Relaxed point defects in GeSi4H2 (Cmcm)

Each is one defect in a periodic cell, named by the atoms that it adds and removes. Nearby atoms may have rearranged, and its site needn't be the most stable one. Unless it was free, the lattice is the bulk crystal's, which may come from another functional.

H in place of one Ge atom (Ge7H17Si32, charge +3), loosely relaxed in r2SCAN+rVV10:
56
Lattice="0 -5.4372 -7.765 0 5.4372 -7.765 11.7683 -2.7186 0" pbc="T T T"
Si 7.756 -2.078 -14.561
H 6.556 -1.177 -14.565
Si 7.846 -3.356 -12.6
Si 2.083 -2.056 -12.639
H 5.137 -1.542 -12.601
Si 3.947 -0.634 -12.608
Ge 0.027 -0.911 -12.363
H 5.081 -3.874 -10.757
Si 2.02 -3.396 -10.671
Si 7.829 -2.04 -10.659
Si 9.751 -0.673 -10.666
Ge 0.011 0.786 -10.665
Si 2.017 2.051 -10.685
H 6.641 -1.135 -10.648
Si 3.907 0.637 -10.634
H 5.075 1.571 -10.602
Ge 0.032 4.534 -8.984
Si 9.769 -4.737 -8.786
Si 7.844 2.071 -8.753
H 6.661 -4.333 -8.735
Si 7.815 -3.378 -8.726
Si 1.98 -2.097 -8.723
H 5.072 -1.648 -8.738
Ge 0.011 -0.753 -8.724
Si 3.898 -0.723 -8.716
Si 9.735 0.68 -8.696
H 6.679 1.136 -8.718
Si 2.078 3.385 -8.71
Si 9.379 -5.826 -6.789
Si 3.876 -4.773 -6.794
H 0.643 -4.322 -6.781
H 4.97 -3.752 -6.797
Si 1.923 -3.462 -6.796
Si 7.844 -2.048 -6.795
H 6.673 -1.121 -6.789
Si 9.768 -0.689 -6.797
Si 3.919 0.614 -6.794
Ge 0.013 0.754 -6.796
H 5.112 1.522 -6.796
Si 2.03 2.028 -6.794
H 6.668 -4.346 -4.865
Si 7.822 -3.392 -4.875
Si 1.985 -2.093 -4.865
H 5.076 -1.651 -4.859
Ge 0.023 -0.754 -4.872
Si 3.903 -0.725 -4.875
Si 9.727 0.672 -4.89
H 6.678 1.149 -4.857
Si 9.783 -4.739 -4.801
H 6.643 -1.159 -2.957
Si 3.913 0.631 -2.953
Si 7.835 -2.059 -2.934
Si 9.743 -0.674 -2.92
Ge 0.002 0.783 -2.927
H 5.14 -1.548 -0.982
Si 3.952 -0.638 -0.981

H in place of one Ge atom (Ge7H17Si32, charge -1), loosely relaxed in r2SCAN+rVV10:
56
Lattice="0 -5.4372 -7.765 0 5.4372 -7.765 11.7683 -2.7186 0" pbc="T T T"
Si 7.942 -2.07 -14.557
H 6.719 -1.207 -14.56
Ge 0.014 -0.723 -13.062
Si 7.937 -3.397 -12.616
Si 1.977 -2.055 -12.648
H 5.065 -1.512 -12.606
Si 3.861 -0.624 -12.645
Ge 0.011 0.71 -10.913
H 5.046 -3.866 -10.693
Si 7.905 -2.028 -10.7
H 6.714 -1.127 -10.741
Si 9.815 -0.652 -10.696
Si 3.852 0.677 -10.676
H 5.046 1.582 -10.666
Si 1.963 2.086 -10.714
Si 1.966 -3.352 -10.645
Si 9.758 -4.705 -8.759
H 6.68 -4.27 -8.79
Si 7.856 -3.347 -8.763
H 5.076 -1.561 -8.791
Ge 0.032 -0.726 -8.834
Si 3.871 -0.672 -8.754
Si 2.007 -2.092 -8.658
Si 9.838 0.65 -8.707
H 6.723 1.16 -8.728
Si 7.937 2.038 -8.732
Si 1.982 3.382 -8.701
Ge 0.029 4.721 -8.3
H 11.124 -6.601 -6.798
Si 9.745 -5.995 -6.792
Si 3.855 -4.681 -6.796
H 5.14 -3.902 -6.797
Si 1.805 -3.547 -6.808
Si 7.845 -2.072 -6.794
H 6.67 -1.147 -6.792
Si 9.748 -0.708 -6.789
Si 3.915 0.613 -6.794
Ge 0.007 0.714 -6.795
H 5.084 1.549 -6.79
Si 2.036 2.008 -6.791
Si 1.998 -2.1 -4.94
Si 9.83 0.642 -4.867
H 6.719 1.169 -4.852
Si 9.76 -4.703 -4.826
H 6.679 -4.273 -4.802
Si 7.855 -3.349 -4.826
H 5.071 -1.568 -4.803
Ge 0.033 -0.726 -4.762
Si 3.866 -0.68 -4.839
Si 7.902 -2.035 -2.884
Si 9.806 -0.658 -2.886
Si 3.849 0.668 -2.916
H 6.709 -1.136 -2.846
Ge 0.009 0.709 -2.672
H 5.069 -1.519 -0.979
Si 3.867 -0.628 -0.944

H in place of one Ge atom (Ge7H17Si32, charge -3), loosely relaxed in r2SCAN+rVV10:
56
Lattice="0 -5.4372 -7.765 0 5.4372 -7.765 11.7683 -2.7186 0" pbc="T T T"
Si 7.971 -2.097 -14.558
H 6.744 -1.237 -14.559
Ge 0.028 -0.485 -12.966
Si 7.973 -3.431 -12.619
Si 1.898 -2.006 -12.606
H 5.047 -1.529 -12.613
Si 3.827 -0.659 -12.64
Ge 0.017 0.656 -10.773
H 5.044 -3.903 -10.694
Si 1.953 -3.363 -10.684
Si 7.932 -2.055 -10.712
H 6.723 -1.174 -10.734
Si 9.826 -0.675 -10.654
Si 3.824 0.653 -10.682
H 5.045 1.527 -10.662
Si 1.955 2.071 -10.667
Si 9.79 -4.752 -8.763
Si 7.914 -3.349 -8.752
Ge 0.035 -0.723 -8.756
Si 9.915 0.697 -8.758
H 6.705 -4.233 -8.735
Si 1.969 -2.154 -8.651
H 5.039 -1.53 -8.737
Si 3.803 -0.681 -8.741
H 6.746 1.153 -8.72
Si 7.974 2.013 -8.737
Si 1.907 3.427 -8.748
Ge 0.027 4.931 -8.399
H 11.167 -6.624 -6.806
Si 9.776 -6.035 -6.792
Si 3.798 -4.717 -6.792
H 5.068 -3.911 -6.792
Si 1.73 -3.606 -6.79
Si 7.941 -2.032 -6.795
H 6.719 -1.168 -6.796
Si 9.817 -0.613 -6.791
Si 3.821 0.646 -6.794
Ge 0.004 0.715 -6.797
H 5.04 1.518 -6.796
Si 1.97 2.096 -6.793
Si 1.97 -2.152 -4.931
H 6.746 1.142 -4.873
Si 9.792 -4.751 -4.823
H 6.706 -4.231 -4.848
Si 7.915 -3.346 -4.837
H 5.039 -1.528 -4.846
Ge 0.036 -0.72 -4.828
Si 3.805 -0.677 -4.846
Si 9.924 0.706 -4.831
Si 7.933 -2.048 -2.878
H 6.725 -1.165 -2.856
Si 9.829 -0.672 -2.935
Si 3.823 0.659 -2.908
Ge 0.018 0.655 -2.815
H 5.05 -1.519 -0.975
Si 3.828 -0.652 -0.949

H in place of one Ge atom (Ge7H17Si32, charge -2, atomic moments summing to 0.5 μB), loosely relaxed in r2SCAN+rVV10:
56
Lattice="0 -5.4372 -7.765 0 5.4372 -7.765 11.7683 -2.7186 0" pbc="T T T"
Si 7.948 -2.084 -14.557
H 6.713 -1.238 -14.559
Ge 0.022 -0.607 -13.004
Si 7.956 -3.415 -12.619
Si 1.941 -2.031 -12.623
H 5.062 -1.516 -12.604
Si 3.846 -0.641 -12.643
H 6.719 -1.147 -10.75
Ge 0.014 0.687 -10.84
H 5.046 -3.884 -10.691
Si 1.962 -3.355 -10.661
Si 7.918 -2.041 -10.709
Si 9.818 -0.663 -10.68
Si 3.838 0.666 -10.68
H 5.045 1.556 -10.669
Si 1.961 2.08 -10.693
Si 9.771 -4.725 -8.762
H 6.692 -4.25 -8.773
Si 7.883 -3.343 -8.759
H 5.058 -1.55 -8.773
Ge 0.031 -0.723 -8.796
Si 1.99 -2.116 -8.655
Si 3.842 -0.676 -8.75
Si 9.873 0.668 -8.737
H 6.734 1.156 -8.721
Si 7.955 2.024 -8.733
Si 1.949 3.401 -8.727
Ge 0.026 4.813 -8.371
H 11.112 -6.637 -6.804
Si 9.746 -6.009 -6.794
Si 3.833 -4.698 -6.793
H 5.117 -3.916 -6.793
Si 1.781 -3.564 -6.797
Si 7.893 -2.051 -6.793
H 6.698 -1.15 -6.792
Si 9.786 -0.66 -6.789
Si 3.87 0.628 -6.794
Ge 0.008 0.71 -6.795
H 5.065 1.532 -6.792
Si 2.005 2.055 -6.79
Si 1.987 -2.119 -4.934
H 6.733 1.157 -4.863
Si 9.774 -4.724 -4.826
H 6.693 -4.254 -4.814
Si 7.883 -3.346 -4.829
H 5.054 -1.554 -4.816
Ge 0.033 -0.723 -4.792
Si 3.839 -0.678 -4.84
Si 9.877 0.672 -4.845
Si 7.918 -2.042 -2.878
Si 9.817 -0.664 -2.906
Si 3.837 0.665 -2.911
H 6.718 -1.15 -2.838
Ge 0.016 0.686 -2.749
H 5.064 -1.513 -0.982
Si 3.849 -0.639 -0.945

H in place of one Si atom (Ge8H17Si31, charge +1), loosely relaxed in r2SCAN+rVV10:
56
Lattice="0 -5.4372 -7.765 0 5.4372 -7.765 11.7683 -2.7186 0" pbc="T T T"
Si 7.876 -2.021 -14.574
H 6.68 -1.121 -14.564
H 4.508 -0.207 -13.761
Si 2.005 -1.982 -12.666
Ge 0.022 -0.657 -12.652
Si 7.899 -3.337 -12.63
Si 4.033 -0.825 -12.483
H 5.004 -1.89 -12.091
H 5.157 -3.893 -10.658
Si 1.965 -3.297 -10.723
Si 7.91 -2.007 -10.693
H 6.749 -1.065 -10.693
Si 9.802 -0.616 -10.696
Si 3.947 0.71 -10.693
Ge 0.021 0.777 -10.694
H 5.141 1.613 -10.7
Si 2.036 2.08 -10.74
Si 9.778 -4.73 -8.765
Si 2 -1.978 -8.78
H 5.099 -1.544 -8.764
Ge 0 -0.677 -8.762
Si 3.922 -0.624 -8.753
Si 9.77 0.71 -8.76
H 6.686 1.188 -8.759
Si 7.876 2.095 -8.755
H 6.686 -4.199 -8.708
Si 7.896 -3.315 -8.743
Si 1.925 3.405 -8.727
H 3.146 -4.297 -6.958
Si 1.976 -3.334 -6.874
Ge 11.76 -7.367 -6.829
Si 9.766 -6.054 -6.821
Si 7.917 -1.984 -6.808
H 6.73 -1.071 -6.809
Si 9.811 -0.605 -6.811
Si 3.938 0.72 -6.819
Ge 0.021 0.769 -6.819
H 5.127 1.629 -6.811
Si 2.017 2.073 -6.801
Si 9.776 -4.733 -4.876
H 6.682 -4.218 -4.936
Si 7.885 -3.326 -4.884
Si 2.013 -2.022 -4.897
Ge 0.005 -0.698 -4.892
Si 3.906 -0.641 -4.893
Si 9.803 0.725 -4.872
H 6.724 1.172 -4.852
H 5.117 -1.512 -4.821
Ge 0.007 0.768 -2.953
Si 3.879 0.779 -2.973
Si 7.879 -2.018 -2.932
H 6.682 -1.118 -2.914
Si 9.777 -0.622 -2.942
Si 3.794 -0.764 -1.268
Ge 11.731 -3.383 -1.005
H 5.089 -1.319 -0.776

H in place of one Si atom (Ge8H17Si31, charge -1), loosely relaxed in r2SCAN+rVV10:
56
Lattice="0 -5.4372 -7.765 0 5.4372 -7.765 11.7683 -2.7186 0" pbc="T T T"
Si 7.888 -2.014 -14.572
H 6.657 -1.163 -14.62
H 4.331 -0.028 -13.702
Si 7.913 -3.331 -12.624
Si 2.013 -2.02 -12.623
Ge 0.038 -0.674 -12.635
Si 3.984 -0.763 -12.46
H 5.056 -1.768 -12.202
H 5.021 -3.814 -10.715
Si 2.01 -3.369 -10.686
Si 7.918 -2.004 -10.682
H 6.738 -1.088 -10.704
Si 9.813 -0.618 -10.687
Ge 0.033 0.785 -10.7
Si 2.014 2.128 -10.666
Si 3.885 0.702 -10.643
H 5.109 1.558 -10.647
Si 9.777 -4.724 -8.75
Ge 11.756 -3.383 -8.756
Si 1.963 -2 -8.767
Si 2.125 3.505 -8.76
H 6.666 -4.212 -8.703
Si 7.882 -3.332 -8.74
H 5.033 -1.535 -8.71
Si 3.855 -0.612 -8.711
Si 9.838 0.72 -8.75
H 6.745 1.185 -8.743
Si 7.933 2.095 -8.745
H 3.14 -4.218 -6.894
Si 9.779 -6.054 -6.804
Ge 0.001 -4.659 -6.815
Si 1.957 -3.297 -6.818
Si 7.922 -1.994 -6.807
H 6.721 -1.103 -6.798
Si 9.813 -0.608 -6.804
Si 3.872 0.726 -6.793
Ge 0.035 0.788 -6.812
H 5.077 1.615 -6.844
Si 2.007 2.142 -6.832
Si 9.795 -4.721 -4.865
H 6.7 -4.207 -4.904
Si 7.906 -3.32 -4.869
Si 2.021 -2.003 -4.86
H 5.074 -1.464 -4.881
Ge 0.022 -0.675 -4.869
Si 9.813 0.725 -4.865
Si 3.879 -0.562 -4.837
H 6.721 1.201 -4.842
Si 7.911 -2.008 -2.917
H 6.726 -1.1 -2.896
Si 9.799 -0.617 -2.932
Ge 0.013 0.768 -2.91
Si 3.883 0.646 -2.831
H 4.723 -1.897 -1.885
Si 4.204 -0.781 -0.977
Ge 0.073 -0.691 -0.974

H in place of one Si atom (Ge8H17Si31, charge -3), loosely relaxed in r2SCAN+rVV10:
56
Lattice="0 -5.4372 -7.765 0 5.4372 -7.765 11.7683 -2.7186 0" pbc="T T T"
Si 8.071 -2.008 -14.56
H 6.911 -1.057 -14.559
Ge 11.73 -3.262 -12.781
Si 7.919 -3.355 -12.637
Si 1.858 -2.017 -12.62
Si 3.791 -0.684 -12.577
H 4.956 -1.618 -12.439
H 4.987 -3.938 -10.738
Si 1.902 -3.311 -10.672
Si 7.887 -2.034 -10.694
Ge 11.719 -1.989 -10.703
H 6.661 -1.176 -10.704
Si 9.76 -0.622 -10.684
Si 1.889 2.126 -10.675
Si 3.732 0.666 -10.639
H 4.977 1.509 -10.618
H 6.656 -4.215 -8.784
Ge 11.749 -3.439 -8.781
Si 9.758 -4.753 -8.708
Si 7.878 -3.357 -8.748
H 4.904 -1.545 -8.731
Si 3.639 -0.732 -8.736
Si 9.812 0.709 -8.749
H 6.676 1.25 -8.661
Si 7.918 2.087 -8.721
Si 1.864 3.418 -8.734
Si 1.82 -2.231 -8.608
Si 10.013 -6.11 -6.793
Si 4.156 -4.922 -6.803
H 5.574 -4.465 -6.805
Ge 0.623 -4.16 -6.805
H 3.34 -3.673 -6.818
Si 7.865 -2.035 -6.797
Ge 11.707 -2.023 -6.801
H 6.645 -1.168 -6.799
Si 9.755 -0.624 -6.796
Si 3.713 0.604 -6.795
H 4.954 1.446 -6.793
Si 1.894 2.096 -6.793
Si 1.816 -2.231 -4.976
Si 9.753 -4.753 -4.882
H 4.902 -1.55 -4.86
Si 3.639 -0.736 -4.859
H 6.678 1.243 -4.928
H 6.652 -4.209 -4.8
Si 7.876 -3.353 -4.843
Ge 11.743 -3.439 -4.819
Si 9.817 0.71 -4.845
Si 3.74 0.658 -2.955
Si 7.891 -2.028 -2.898
Ge 11.73 -1.987 -2.904
H 6.67 -1.164 -2.889
Si 9.767 -0.622 -2.905
H 4.96 -1.636 -1.151
Si 3.799 -0.696 -1.023
Ge 11.732 -3.265 -0.83

H in place of one Si atom (Ge8H17Si31, charge -2, atomic moments summing to 0.5 μB), loosely relaxed in r2SCAN+rVV10:
56
Lattice="0 -5.4372 -7.765 0 5.4372 -7.765 11.7683 -2.7186 0" pbc="T T T"
Si 8.039 -1.992 -14.545
H 6.888 -1.036 -14.541
Ge 11.742 -3.263 -12.755
Si 1.891 -2.01 -12.661
Si 7.929 -3.315 -12.612
Si 3.83 -0.689 -12.596
H 4.987 -1.633 -12.466
H 4.974 -4.003 -10.824
Si 1.915 -3.309 -10.707
Si 7.895 -1.985 -10.666
Ge 11.7 -1.998 -10.667
H 6.663 -1.137 -10.681
Si 3.763 0.646 -10.651
Si 1.888 2.08 -10.666
Si 9.776 -0.578 -10.64
H 4.981 1.527 -10.626
H 6.654 -4.207 -8.82
Ge 11.757 -3.468 -8.757
H 4.914 -1.577 -8.754
Si 3.649 -0.766 -8.76
Si 9.746 -4.743 -8.719
Si 7.867 -3.336 -8.744
Si 9.832 0.761 -8.692
Si 7.92 2.114 -8.711
Si 1.906 3.417 -8.731
Si 1.831 -2.27 -8.608
H 6.704 1.238 -8.644
Si 9.955 -6.072 -6.776
Si 4.195 -4.925 -6.817
H 5.607 -4.46 -6.821
H 3.366 -3.695 -6.834
Si 7.839 -2.014 -6.795
Ge 11.709 -2.007 -6.805
H 6.622 -1.146 -6.796
Si 9.748 -0.627 -6.779
Si 3.721 0.57 -6.822
H 4.959 1.42 -6.784
Si 1.913 2.066 -6.811
Ge 0.515 -4.19 -6.735
Si 1.756 -2.259 -4.957
H 4.882 -1.619 -4.887
Si 3.623 -0.802 -4.91
Si 9.81 0.733 -4.851
H 6.691 1.279 -4.906
Si 9.712 -4.737 -4.849
H 6.634 -4.206 -4.79
Ge 11.702 -3.436 -4.826
Si 7.844 -3.331 -4.839
Si 3.72 0.61 -2.997
Si 7.874 -2.01 -2.896
Ge 11.733 -1.96 -2.89
H 6.658 -1.14 -2.902
Si 9.757 -0.61 -2.915
H 5.004 -1.635 -1.139
Si 3.837 -0.702 -1.037
Ge 0.031 -0.516 -0.812

One interstitial H atom (Ge16H33Si64, charge +1), relaxed in r2SCAN+rVV10:
113
Lattice="0 10.8744 -7.765 0 -10.8744 -7.765 -11.7683 -8.1558 0" pbc="T T T"
Si -9.455 -5.884 -14.558
H -5.079 -3.885 -14.56
Ge -0.376 0.448 -14.562
H -10.691 -6.838 -14.529
Si -9.768 -10.212 -12.622
Si -7.875 -8.808 -12.607
H -5.062 -7.035 -12.591
Si -3.882 -6.115 -12.609
Si -9.739 -4.695 -12.56
H -6.673 -4.251 -12.61
Si -7.837 -3.311 -12.603
Si -2.04 -2.105 -12.601
H -5.1 -1.579 -12.602
Si -3.904 -0.678 -12.611
Ge -0.029 -0.798 -12.54
Ge -11.76 -12.864 -10.678
Si -9.77 -11.531 -10.672
H -5.077 -9.312 -10.678
Si -7.869 -7.482 -10.672
H -6.678 -6.575 -10.674
Si -9.763 -6.098 -10.667
Si -3.894 -4.794 -10.669
H -5.078 -3.879 -10.669
Si -1.997 -3.412 -10.652
Ge -11.757 -1.99 -10.674
Si -7.857 -2.014 -10.651
Si -9.768 -0.656 -10.68
Si -3.89 0.651 -10.674
Ge 0 0.738 -10.668
H -5.077 1.562 -10.675
Si -1.997 2.048 -10.668
H -6.672 -1.101 -10.64
Si -9.744 -15.574 -8.792
Si -7.842 -14.189 -8.75
H -5.097 -12.454 -8.751
Si -1.988 -7.485 -8.753
H -5.062 3.839 -8.762
Si -3.903 -11.551 -8.741
Si -9.775 -10.191 -8.738
H -6.69 -9.718 -8.749
Ge -11.765 -8.872 -8.731
Si -7.877 -8.808 -8.735
H -5.071 -7.027 -8.719
Si -3.889 -6.109 -8.727
Ge -0.001 -6.146 -8.728
Si -9.767 -4.763 -8.729
H -6.68 -4.276 -8.735
Ge -11.763 -3.447 -8.74
Si -7.872 -3.371 -8.736
Si -1.986 -2.047 -8.738
H -5.072 -1.578 -8.727
Si -3.883 -0.669 -8.732
Si -9.765 0.66 -8.73
H -6.692 1.149 -8.742
Si -7.874 2.066 -8.747
Si -1.986 3.38 -8.731
Si -3.883 4.76 -8.744
Si -7.869 -12.889 -6.795
Ge -11.764 -12.846 -6.795
H -6.677 -11.983 -6.797
Si -9.772 -11.517 -6.794
Si -3.954 -10.239 -6.793
H -5.149 -9.34 -6.794
Si -2.095 -8.785 -6.795
Si -7.874 -7.485 -6.794
Ge -11.76 -7.426 -6.796
H -6.683 -6.578 -6.794
Si -9.769 -6.101 -6.794
Si -3.878 -4.777 -6.793
H -5.073 -3.876 -6.793
Si -1.99 -3.373 -6.794
Si -7.875 -2.053 -6.794
H -6.687 -1.142 -6.794
Si -9.775 -0.675 -6.792
Si -3.881 0.654 -6.793
H -5.078 1.553 -6.794
Si -1.986 2.044 -6.795
Si -7.755 3.371 -6.794
H -6.511 4.202 -6.794
Si -3.896 6.072 -6.794
Ge -0.001 6.154 -6.796
Si -2.004 7.463 -6.794
Si -9.774 -10.191 -4.851
Ge -11.766 -8.873 -4.862
Si -7.877 -8.808 -4.854
H -5.069 -7.028 -4.868
Si -3.888 -6.109 -4.86
Ge 0.001 -6.145 -4.86
Si -9.768 -4.763 -4.86
H -6.681 -4.276 -4.852
Si -7.873 -3.372 -4.853
Si -1.987 -2.048 -4.852
H -5.073 -1.578 -4.86
Si -3.884 -0.669 -4.855
Si -1.986 3.379 -4.859
H -6.69 -9.718 -4.839
Si -1.987 -7.485 -4.837
Ge -11.765 -3.445 -4.849
H -6.694 1.148 -4.845
Si -7.869 -7.482 -2.917
H -6.678 -6.575 -2.915
Si -9.763 -6.098 -2.921
Si -3.893 -4.793 -2.918
H -5.078 -3.88 -2.919
Si -1.996 -3.412 -2.935
Si -7.86 -2.016 -2.936
H -6.673 -1.105 -2.944
Si -3.89 0.652 -2.912
Ge -0.001 0.738 -2.928
Si -1.998 2.048 -2.92
Ge -0.023 -0.796 -1.054
H -6.678 -4.255 -0.977
Si -2.036 -2.103 -0.987
